Relaxed structures from a DFT study of Nb on Al's site at the intrinsic stacking fault on (111) in Al (Fm-3m)

They can include metastable forms, forms that only their symmetry keeps from distorting, and reference structures, such as a clean host or a free molecule. Many lattices were held, and may come from another functional. Learned potentials proposed many of the starting structures, and made any amorphous part.

A periodic cell with the fault and a point defect at one site (131 Al and 1 Nb atoms), relaxed in r2SCAN:
132
Lattice="8.4618 -4.8854 0 0 9.7708 0 0 0 25.3872" pbc="T T T"
Al 5.64 -3.256 2.279
Al 8.459 -3.255 2.279
Al 4.235 -0.817 2.276
Al 7.05 -0.813 2.279
Al 2.823 1.63 2.279
Al 5.643 1.63 2.279
Al 1.41 4.076 2.276
Al 4.233 4.072 2.279
Al 7.048 4.069 2.276
Al 0 6.512 2.279
Al 2.82 6.512 2.279
Al 1.41 8.954 2.279
Al 2.824 -1.628 4.584
Al 5.643 -1.63 4.585
Al 1.41 0.814 4.603
Al 4.233 0.811 4.584
Al 7.051 0.814 4.575
Al 0.002 3.26 4.584
Al 2.818 3.26 4.584
Al 5.639 3.256 4.585
Al 8.458 3.257 4.584
Al 1.41 5.702 4.585
Al 4.231 5.7 4.575
Al 7.05 5.696 4.584
Al 4.241 -2.446 6.882
Al 7.058 -2.446 6.882
Al 2.825 -0.003 6.917
Al 5.649 -0.007 6.882
Al 1.41 2.448 6.917
Al 4.224 2.439 6.882
Al 7.042 2.439 6.882
Al 0.002 4.896 6.882
Al 2.819 4.896 6.882
Al 5.633 4.879 6.882
Al 8.457 4.883 6.917
Al 1.41 7.336 6.882
Al 1.41 -0.804 9.233
Al 4.275 -0.839 9.177
Al 7.077 -0.822 9.184
Al 0.009 1.623 9.233
Al 2.812 1.623 9.233
Al 5.622 1.61 9.184
Al 8.456 1.655 9.184
Al 7.008 4.046 9.177
Al 1.41 4.122 9.177
Al 4.205 4.064 9.184
Al 2.827 6.54 9.184
Al 5.661 6.496 9.184
Al 2.835 -1.626 11.505
Al 5.639 -1.627 11.492
Al 4.236 0.801 11.505
Al 7.051 0.814 11.497
Al 0.009 3.268 11.505
Al 2.812 3.268 11.505
Al 5.644 3.258 11.492
Al 8.447 3.259 11.505
Al 1.41 5.697 11.492
Al 4.231 5.7 11.497
Al 7.046 5.686 11.505
Nb 1.41 0.814 11.581
Al 8.443 -3.246 13.844
Al 4.278 -0.841 13.845
Al 7.065 -0.816 13.824
Al 2.84 1.639 13.844
Al 5.633 1.618 13.824
Al 8.456 1.641 13.824
Al 7.005 4.044 13.845
Al 1.41 4.125 13.845
Al 4.218 4.07 13.824
Al 2.826 6.526 13.824
Al 5.649 6.503 13.824
Al 1.41 8.935 13.844
Al 2.827 -1.629 16.139
Al 5.648 -1.632 16.147
Al 4.235 0.809 16.139
Al 7.051 0.814 16.138
Al 0.003 3.263 16.139
Al 2.818 3.263 16.139
Al 5.634 3.253 16.147
Al 8.455 3.256 16.139
Al 1.41 5.708 16.147
Al 4.231 5.7 16.138
Al 7.047 5.694 16.139
Al 1.41 0.814 16.169
Al 4.237 -2.447 18.45
Al 7.052 -2.443 18.446
Al 2.831 -0.006 18.439
Al 5.648 -0.004 18.45
Al 4.231 2.443 18.446
Al 7.045 2.439 18.45
Al 1.41 2.454 18.439
Al 0 4.893 18.45
Al 2.821 4.893 18.45
Al 5.634 4.882 18.45
Al 8.452 4.88 18.439
Al 1.41 7.328 18.446
Al 5.642 -3.256 20.756
Al 8.46 -3.256 20.75
Al 4.234 -0.816 20.757
Al 7.051 -0.815 20.756
Al 2.823 1.63 20.75
Al 5.641 1.629 20.756
Al 1.41 4.074 20.757
Al 4.231 4.07 20.756
Al 7.049 4.07 20.757
Al 0.001 6.514 20.756
Al 2.82 6.514 20.756
Al 1.41 8.954 20.75
Al 5.641 -1.628 23.055
Al 8.459 -1.625 23.059
Al 1.41 0.814 23.061
Al 4.235 0.815 23.059
Al 7.051 0.814 23.055
Al 2.823 3.26 23.059
Al 5.641 3.257 23.055
Al 8.46 3.253 23.059
Al 1.41 5.699 23.055
Al 4.231 5.7 23.055
Al 7.047 5.7 23.059
Al 2.822 8.138 23.059
Al 4.231 -2.442 25.362
Al 7.05 -2.442 25.364
Al 2.823 -0.001 25.362
Al 5.641 -0.001 25.362
Al 1.41 2.446 25.362
Al 4.232 2.444 25.364
Al 7.051 2.443 25.362
Al 0.001 4.885 25.362
Al 2.82 4.885 25.362
Al 5.642 4.885 25.362
Al 8.459 4.884 25.362
Al 1.41 7.326 25.364

A periodic cell with the fault and a point defect at one site (131 Al and 1 Nb atoms), relaxed in r2SCAN:
132
Lattice="8.4618 -4.8854 0 0 9.7708 0 0 0 25.3872" pbc="T T T"
Al 5.641 -3.257 2.271
Al 8.46 -3.261 2.279
Al 4.235 -0.814 2.279
Al 7.055 -0.817 2.281
Al 2.821 1.628 2.296
Al 5.643 1.625 2.279
Al 1.413 4.075 2.279
Al 4.229 4.075 2.279
Al 7.047 4.069 2.281
Al 0 6.514 2.271
Al 2.821 6.519 2.281
Al 1.406 8.957 2.279
Al 2.821 -1.619 4.575
Al 5.652 -1.632 4.575
Al 1.405 0.811 4.608
Al 4.236 0.811 4.608
Al 7.06 0.806 4.575
Al 0.008 3.252 4.575
Al 2.821 3.263 4.608
Al 5.633 3.252 4.575
Al 8.451 3.254 4.575
Al 1.413 5.711 4.575
Al 4.228 5.711 4.575
Al 7.043 5.692 4.575
Al 7.074 -2.46 6.882
Al 4.234 -2.415 6.882
Al 2.821 0.014 6.922
Al 5.68 -0.022 6.878
Al 1.423 2.436 6.922
Al 4.219 2.436 6.922
Al 7.029 2.426 6.882
Al 0.026 4.875 6.882
Al 2.821 4.93 6.878
Al 5.615 4.875 6.882
Al 8.423 4.863 6.878
Al 1.407 7.356 6.882
Al 5.641 -3.257 9.184
Al 8.459 -3.263 9.191
Al 4.238 -0.814 9.191
Al 7.054 -0.815 9.18
Al 5.644 1.622 9.191
Al 1.414 4.077 9.191
Al 4.227 4.077 9.191
Al 7.049 4.07 9.18
Al 0 6.514 9.184
Al 2.821 6.516 9.18
Al 1.403 8.957 9.191
Nb 2.821 1.628 9.268
Al 7.061 -4.058 11.501
Al 5.625 -1.627 11.501
Al 8.415 -1.602 11.513
Al 1.395 0.805 11.526
Al 4.247 0.805 11.526
Al 7.042 0.827 11.501
Al 2.821 3.275 11.526
Al 5.688 3.284 11.513
Al 1.404 5.685 11.501
Al 4.238 5.685 11.501
Al 0.016 8.144 11.501
Al 2.821 8.089 11.513
Al 5.641 -3.257 13.825
Al 8.456 -3.252 13.825
Al 4.23 -0.822 13.825
Al 7.042 -0.809 13.834
Al 5.647 1.633 13.825
Al 1.403 4.074 13.825
Al 4.238 4.074 13.825
Al 7.061 4.077 13.834
Al 0 6.514 13.825
Al 2.821 6.503 13.834
Al 1.412 8.949 13.825
Al 2.821 1.628 13.858
Al 8.46 -1.628 16.144
Al 1.4 0.808 16.139
Al 4.242 0.808 16.139
Al 2.821 3.269 16.139
Al 5.643 3.258 16.144
Al 2.821 8.14 16.144
Al 5.647 -1.632 16.151
Al 7.058 0.811 16.151
Al 8.456 3.253 16.151
Al 1.41 5.707 16.151
Al 4.231 5.707 16.151
Al 7.045 5.696 16.151
Al 4.229 -2.443 18.448
Al 7.052 -2.441 18.448
Al 2.821 -0.002 18.441
Al 5.644 -0.001 18.449
Al 1.408 2.444 18.441
Al 4.233 2.444 18.441
Al 7.051 2.444 18.448
Al -0.001 4.884 18.448
Al 2.821 4.888 18.449
Al 5.642 4.884 18.448
Al 8.459 4.884 18.449
Al 1.412 7.328 18.448
Al 5.641 -3.257 20.751
Al 8.459 -3.256 20.756
Al 4.231 -0.817 20.756
Al 7.052 -0.814 20.751
Al 2.821 1.628 20.758
Al 5.644 1.63 20.756
Al 1.408 4.073 20.756
Al 4.233 4.073 20.756
Al 7.051 4.071 20.751
Al 0 6.514 20.751
Al 2.821 6.514 20.751
Al 1.41 8.953 20.756
Al 7.052 -4.071 23.056
Al 2.821 -1.629 23.058
Al 5.641 -1.628 23.056
Al 1.408 0.813 23.057
Al 4.233 0.813 23.057
Al 7.051 0.814 23.056
Al -0.001 3.257 23.058
Al 2.821 3.259 23.057
Al 5.642 3.257 23.058
Al 1.411 5.699 23.056
Al 4.23 5.699 23.056
Al 0 8.143 23.056
Al 7.05 -2.441 25.362
Al 2.821 -0.003 25.36
Al 5.646 -0.003 25.36
Al 8.46 0 25.362
Al 1.408 2.444 25.36
Al 4.233 2.444 25.36
Al 7.053 2.444 25.362
Al 2.821 4.891 25.36
Al 5.643 4.886 25.362
Al 8.457 4.883 25.36
Al 1.411 7.326 25.362
Al 4.23 7.326 25.362

A periodic cell with the fault and a point defect at one site (131 Al and 1 Nb atoms), relaxed in r2SCAN:
132
Lattice="8.4618 -4.8854 0 0 9.7708 0 0 0 25.3872" pbc="T T T"
Al 5.649 -3.261 2.268
Al 1.421 -0.821 2.291
Al 4.242 -0.824 2.271
Al 7.054 -0.8 2.271
Al 0 1.641 2.291
Al 2.813 1.624 2.268
Al 5.627 1.624 2.271
Al 1.407 4.085 2.271
Al 4.22 4.062 2.271
Al 7.04 4.065 2.291
Al 0 6.523 2.268
Al 2.834 6.509 2.271
Al 7.055 -4.073 4.59
Al 2.859 -1.651 4.574
Al 5.667 -1.636 4.579
Al 1.406 0.812 4.59
Al 4.211 0.796 4.579
Al 7.045 0.84 4.579
Al 2.795 3.249 4.579
Al 5.603 3.235 4.574
Al 0 3.301 4.574
Al 1.416 5.726 4.579
Al 4.25 5.681 4.579
Al 0 8.147 4.59
Al 4.229 -2.442 6.894
Al 7.053 -2.448 6.892
Nb 0 0 6.871
Al 2.815 0.001 6.892
Al 5.641 0 6.896
Al 1.409 2.437 6.892
Al 4.233 2.444 6.894
Al 7.055 2.447 6.892
Al 0 4.883 6.894
Al 2.821 4.885 6.896
Al 5.646 4.887 6.892
Al 1.406 7.332 6.892
Al 5.602 -3.234 9.207
Al 1.402 -0.809 9.18
Al 4.21 -0.793 9.201
Al 7.043 -0.843 9.201
Al 0 1.618 9.18
Al 5.67 1.636 9.201
Al 2.86 1.651 9.207
Al 1.419 4.043 9.201
Al 4.251 4.093 9.201
Al 7.06 4.076 9.18
Al 0 6.469 9.207
Al 2.792 6.521 9.201
Al 7.04 -4.065 11.486
Al 2.811 -1.623 11.519
Al 5.63 -1.62 11.519
Al 1.422 0.821 11.486
Al 4.244 0.82 11.519
Al 7.05 0.8 11.519
Al 0 3.246 11.519
Al 2.832 3.265 11.519
Al 5.65 3.262 11.519
Al 1.412 5.686 11.519
Al 4.218 5.705 11.519
Al 0 8.129 11.486
Al 5.64 -3.256 13.838
Al 1.412 -0.815 13.82
Al 4.234 -0.816 13.846
Al 7.052 -0.811 13.846
Al 0 1.63 13.82
Al 2.822 1.629 13.838
Al 5.638 1.627 13.846
Al 1.41 4.075 13.846
Al 4.228 4.069 13.846
Al 7.05 4.07 13.82
Al 0 6.512 13.838
Al 2.824 6.512 13.846
Al 7.051 -4.071 16.141
Al 1.411 0.815 16.141
Al 0 8.142 16.141
Al 2.82 -1.628 16.15
Al 5.641 -1.63 16.151
Al 4.23 0.815 16.151
Al 7.053 0.815 16.151
Al 0 3.257 16.15
Al 2.821 3.256 16.151
Al 5.641 3.257 16.15
Al 1.409 5.7 16.151
Al 4.232 5.7 16.151
Al 4.23 -2.442 18.445
Al 7.049 -2.441 18.447
Al 2.823 0.002 18.447
Al 5.641 0 18.445
Al 1.413 2.444 18.447
Al 4.232 2.443 18.445
Al 7.052 2.44 18.447
Al 0 4.884 18.445
Al 2.821 4.885 18.445
Al 5.639 4.887 18.447
Al 1.41 7.325 18.447
Al 0 0 18.45
Al 5.64 -3.256 20.754
Al 1.413 -0.816 20.753
Al 4.229 -0.814 20.751
Al 7.052 -0.816 20.751
Al 0 1.631 20.753
Al 2.822 1.629 20.754
Al 5.642 1.63 20.751
Al 1.41 4.07 20.751
Al 4.233 4.071 20.751
Al 7.049 4.07 20.753
Al 0 6.513 20.754
Al 2.82 6.515 20.751
Al 7.049 -4.07 23.055
Al 2.824 -1.63 23.053
Al 5.64 -1.629 23.053
Al 1.412 0.815 23.055
Al 4.231 0.815 23.053
Al 7.052 0.814 23.053
Al 0 3.26 23.053
Al 2.822 3.256 23.053
Al 5.638 3.255 23.053
Al 1.409 5.699 23.053
Al 4.231 5.701 23.053
Al 0 8.14 23.055
Al 4.236 -2.445 25.36
Al 7.053 -2.439 25.359
Al 0 0 25.372
Al 2.823 -0.003 25.359
Al 5.641 0 25.353
Al 1.409 2.446 25.359
Al 4.226 2.44 25.36
Al 7.048 2.442 25.359
Al 0 4.891 25.36
Al 2.821 4.885 25.353
Al 5.639 4.882 25.359
Al 1.414 7.328 25.359

A periodic cell with the fault and a point defect at one site (131 Al and 1 Nb atoms), relaxed in r2SCAN:
132
Lattice="8.4618 -4.8854 0 0 9.7708 0 0 0 25.3872" pbc="T T T"
Al 5.641 -3.257 2.281
Al 1.413 -0.81 2.281
Al 4.228 -0.81 2.281
Al 7.052 -0.814 2.281
Al 0.005 1.629 2.281
Nb 2.821 1.628 2.281
Al 5.636 1.629 2.281
Al 1.413 4.067 2.281
Al 4.229 4.067 2.281
Al 7.051 4.071 2.281
Al 0 6.514 2.281
Al 2.821 6.514 2.281
Al 7.072 -4.053 4.593
Al 5.615 -1.62 4.593
Al 8.423 -1.606 4.599
Al 1.414 0.816 4.574
Al 4.228 0.816 4.574
Al 7.031 0.833 4.593
Al 2.821 3.253 4.574
Al 5.68 3.279 4.599
Al 1.404 5.673 4.593
Al 4.237 5.673 4.593
Al 2.821 8.098 4.599
Al 0.026 8.151 4.593
Al 7.041 -2.434 6.904
Al 0.008 0.005 6.907
Al 2.821 -0.012 6.88
Al 5.633 0.005 6.907
Al 8.449 0.005 6.904
Al 1.4 2.449 6.88
Al 4.241 2.449 6.88
Al 7.062 2.451 6.904
Al 2.821 4.876 6.907
Al 5.654 4.89 6.904
Al 1.412 7.314 6.904
Al 4.229 7.314 6.904
Al 5.641 -3.257 9.202
Al 8.46 -3.255 9.198
Al 4.23 -0.817 9.198
Al 7.047 -0.812 9.197
Al 2.821 1.628 9.185
Al 5.643 1.63 9.198
Al 1.408 4.072 9.198
Al 4.233 4.072 9.198
Al 7.056 4.074 9.197
Al 0 6.514 9.202
Al 2.821 6.509 9.197
Al 1.411 8.954 9.198
Al 5.643 -1.628 11.509
Al 8.46 -1.628 11.512
Al 1.407 0.812 11.511
Al 4.234 0.812 11.511
Al 7.052 0.813 11.509
Al 2.821 3.261 11.511
Al 5.643 3.258 11.512
Al 8.46 3.258 11.509
Al 1.412 5.7 11.509
Al 4.23 5.7 11.509
Al 7.051 5.698 11.509
Al 2.821 8.141 11.512
Al 5.641 -3.257 13.828
Al 8.458 -3.256 13.834
Al 4.232 -0.818 13.834
Al 7.052 -0.814 13.83
Al 2.821 1.628 13.841
Al 5.645 1.63 13.834
Al 1.407 4.074 13.834
Al 4.234 4.074 13.834
Al 7.051 4.071 13.83
Al 0 6.514 13.828
Al 2.821 6.514 13.83
Al 1.41 8.953 13.834
Al 7.053 -4.072 16.143
Al 5.641 -1.627 16.143
Al 8.46 -1.628 16.145
Al 1.408 0.813 16.146
Al 4.233 0.813 16.146
Al 7.05 0.813 16.143
Al 2.821 3.26 16.146
Al 5.643 3.258 16.145
Al 1.411 5.699 16.143
Al 4.23 5.699 16.143
Al 0 8.144 16.143
Al 2.821 8.14 16.145
Al 4.23 -2.443 18.441
Al 7.051 -2.442 18.441
Al 2.821 -0.004 18.442
Al 5.645 -0.002 18.441
Al 1.407 2.445 18.442
Al 4.234 2.445 18.442
Al 7.052 2.443 18.441
Al -0.001 4.885 18.441
Al 2.821 4.889 18.441
Al 5.642 4.885 18.441
Al 8.458 4.883 18.441
Al 1.411 7.328 18.441
Al 5.641 -3.257 20.743
Al 8.459 -3.26 20.748
Al 4.235 -0.815 20.748
Al 7.055 -0.817 20.75
Al 5.644 1.626 20.748
Al 1.411 4.075 20.748
Al 4.23 4.075 20.748
Al 7.048 4.069 20.75
Al 0 6.514 20.743
Al 2.821 6.518 20.75
Al 1.407 8.956 20.748
Al 2.821 1.628 20.763
Al 2.821 -1.621 23.042
Al 5.654 -1.633 23.046
Al 7.062 0.805 23.046
Al 0.006 3.253 23.042
Al 5.635 3.253 23.042
Al 8.449 3.252 23.046
Al 1.413 5.713 23.046
Al 4.228 5.713 23.046
Al 7.041 5.691 23.046
Al 1.4 0.808 23.07
Al 4.242 0.808 23.07
Al 2.821 3.269 23.07
Al 5.681 -0.023 25.349
Al 2.821 4.931 25.349
Al 8.422 4.863 25.349
Al 7.072 -2.461 25.355
Al 4.236 -2.416 25.355
Al 2.821 0.004 25.371
Al 1.414 2.441 25.371
Al 4.228 2.441 25.371
Al 7.031 2.425 25.355
Al 0.026 4.877 25.355
Al 5.616 4.877 25.355
Al 1.405 7.355 25.355

A periodic cell with the fault and a point defect at one site (131 Al and 1 Nb atoms), relaxed in r2SCAN:
132
Lattice="8.4618 -4.8854 0 0 9.7708 0 0 0 25.3872" pbc="T T T"
Al 5.602 -3.235 2.295
Al 1.408 -0.813 2.273
Al 4.211 -0.797 2.289
Al 7.046 -0.84 2.289
Al 0 1.626 2.273
Al 5.666 1.637 2.289
Al 2.859 1.651 2.295
Al 1.415 4.046 2.289
Al 4.25 4.088 2.289
Al 7.054 4.072 2.273
Al 0 6.469 2.295
Al 2.796 6.522 2.289
Al 7.041 -4.065 4.572
Al 2.814 -1.624 4.6
Al 5.627 -1.624 4.596
Al 1.421 0.82 4.572
Al 4.242 0.824 4.596
Al 7.054 0.8 4.596
Al 0 3.249 4.6
Al 2.835 3.262 4.596
Al 5.648 3.261 4.6
Al 1.407 5.685 4.596
Al 4.22 5.709 4.596
Al 0 8.13 4.572
Al 4.226 -2.44 6.896
Al 7.048 -2.441 6.898
Al 0 0 6.883
Al 2.824 0.002 6.898
Al 5.641 0 6.902
Al 1.414 2.444 6.898
Al 4.236 2.446 6.896
Al 7.052 2.439 6.898
Al 0 4.879 6.896
Al 2.821 4.885 6.902
Al 5.638 4.888 6.898
Al 1.41 7.324 6.898
Al 5.638 -3.255 9.198
Al 1.414 -0.816 9.196
Al 4.232 -0.814 9.198
Al 7.051 -0.813 9.198
Al 0 1.633 9.196
Al 2.823 1.63 9.198
Al 5.64 1.627 9.198
Al 1.411 4.072 9.198
Al 4.23 4.071 9.198
Al 7.048 4.069 9.196
Al 0 6.511 9.198
Al 2.821 6.513 9.198
Al 7.05 -4.07 11.507
Al 2.822 -1.63 11.507
Al 5.643 -1.629 11.508
Al 1.412 0.815 11.507
Al 4.23 0.813 11.508
Al 7.051 0.816 11.508
Al 0 3.259 11.507
Al 2.819 3.256 11.508
Al 5.639 3.256 11.507
Al 1.41 5.701 11.508
Al 4.232 5.699 11.508
Al 0 8.14 11.507
Al 5.639 -3.256 13.831
Al 1.412 -0.815 13.83
Al 4.23 -0.813 13.829
Al 7.051 -0.816 13.829
Al 0 1.63 13.83
Al 2.822 1.63 13.831
Al 5.643 1.629 13.829
Al 1.41 4.07 13.829
Al 4.232 4.072 13.829
Al 7.05 4.07 13.83
Al 0 6.512 13.831
Al 2.819 6.514 13.829
Al 7.048 -4.069 16.142
Al 2.823 -1.63 16.14
Al 5.64 -1.627 16.14
Al 1.414 0.816 16.142
Al 4.232 0.814 16.14
Al 7.051 0.813 16.14
Al 0 3.26 16.14
Al 2.821 3.258 16.14
Al 5.638 3.255 16.14
Al 1.411 5.698 16.14
Al 4.23 5.7 16.14
Al 0 8.138 16.142
Al 4.236 -2.446 18.442
Al 7.052 -2.439 18.44
Al 2.824 -0.002 18.44
Al 5.641 0 18.436
Al 1.41 2.446 18.44
Al 4.226 2.44 18.442
Al 7.048 2.441 18.44
Al 0 4.891 18.442
Al 2.821 4.885 18.436
Al 5.638 4.883 18.44
Al 1.414 7.327 18.44
Al 0 0 18.455
Al 5.648 -3.261 20.738
Al 4.242 -0.824 20.742
Al 7.054 -0.8 20.742
Al 2.814 1.624 20.738
Al 5.627 1.624 20.742
Al 1.407 4.086 20.742
Al 4.22 4.061 20.742
Al 0 6.522 20.738
Al 2.835 6.509 20.742
Al 1.421 -0.82 20.766
Al 0 1.641 20.766
Al 7.041 4.065 20.766
Al 2.859 -1.651 23.043
Al 5.666 -1.637 23.049
Al 4.211 0.797 23.049
Al 7.046 0.84 23.049
Al 2.796 3.249 23.049
Al 5.602 3.235 23.043
Al 0 3.302 23.043
Al 1.415 5.725 23.049
Al 4.25 5.682 23.049
Al 7.054 -4.072 23.065
Al 1.408 0.813 23.065
Al 0 8.145 23.065
Al 4.231 -2.443 25.363
Al 7.054 -2.447 25.363
Nb 0 0 25.363
Al 2.816 0 25.363
Al 5.641 0 25.363
Al 1.408 2.439 25.363
Al 4.231 2.443 25.363
Al 7.054 2.447 25.363
Al 0 4.885 25.363
Al 2.821 4.885 25.363
Al 5.646 4.885 25.363
Al 1.408 7.332 25.363
